Relaxed structures: Fd-3m Ge(100) on P42/nmc ZrO2(001)

4 cells of Ge(100) on 5 of ZrO2(001), with [011] along [120]; the film is strained by +0.5% and +0.5% in the plane and −0.4% along its normal. The learned potential PET-MAD placed the film on the substrate, for up to three pairs of terminations. DFT then relaxed up to 6 Å on each side of the interface, with the rest of the substrate held and the rest of the film rigid, and the same atoms of each slab alone.

The strained slab of Fd-3m Ge(100) alone (Ge64H8), relaxed in r2SCAN+rVV10:
72
Lattice="3.5958 7.1917 0 -7.1917 3.5958 0 0 0 35.84" pbc="T T F"
Ge -0.31 7.727 6.749
Ge -3.906 9.525 6.748
Ge -1.362 5.621 7.505
Ge -4.958 7.419 7.505
Ge 1.647 7.147 8.27
Ge -1.948 8.945 8.27
Ge -0.067 3.718 8.37
Ge -3.663 5.516 8.37
Ge -1.023 1.807 9.69
Ge -4.619 3.605 9.69
Ge 0.833 5.519 9.931
Ge -2.763 7.317 9.931
Ge -2.8 2.748 11.168
Ge -6.396 4.546 11.168
Ge -1.008 6.332 11.307
Ge -4.604 8.13 11.307
Ge -1.906 4.539 12.663
Ge -5.502 6.336 12.663
Ge -0.108 8.134 12.663
Ge -3.704 9.932 12.663
Ge -0.108 3.64 14.072
Ge -3.704 5.438 14.072
Ge 1.69 7.235 14.072
Ge -1.906 9.033 14.072
Ge -1.007 1.842 15.481
Ge -4.603 3.64 15.481
Ge 0.791 5.438 15.481
Ge -2.805 7.235 15.481
Ge -2.805 2.741 16.89
Ge -6.401 4.539 16.89
Ge -1.007 6.337 16.89
Ge -4.603 8.134 16.89
Ge -1.906 4.539 18.299
Ge -5.502 6.336 18.299
Ge -0.108 8.134 18.299
Ge -3.704 9.932 18.299
Ge -0.108 3.64 19.707
Ge -3.704 5.438 19.707
Ge 1.69 7.235 19.707
Ge -1.906 9.033 19.707
Ge -1.007 1.842 21.116
Ge -4.603 3.64 21.116
Ge 0.791 5.438 21.116
Ge -2.805 7.235 21.116
Ge -2.805 2.741 22.525
Ge -6.401 4.539 22.525
Ge -1.007 6.337 22.525
Ge -4.603 8.134 22.525
Ge -1.91 4.54 23.936
Ge -5.506 6.338 23.936
Ge -0.112 8.136 23.936
Ge -3.708 9.934 23.936
Ge -0.114 3.639 25.351
Ge -3.71 5.437 25.351
Ge 1.684 7.235 25.351
Ge -1.912 9.033 25.351
Ge -1.015 1.842 26.754
Ge -4.611 3.64 26.754
Ge 0.783 5.438 26.754
Ge -2.813 7.236 26.754
Ge -2.811 2.746 28.125
Ge -6.407 4.544 28.125
Ge -1.013 6.342 28.125
Ge -4.609 8.14 28.125
H -3.336 1.683 29.074
H -6.932 3.481 29.074
H -2.28 3.823 29.056
H -1.538 5.279 29.074
H -5.876 5.621 29.056
H -5.134 7.077 29.074
H -0.482 7.419 29.056
H -4.078 9.217 29.056
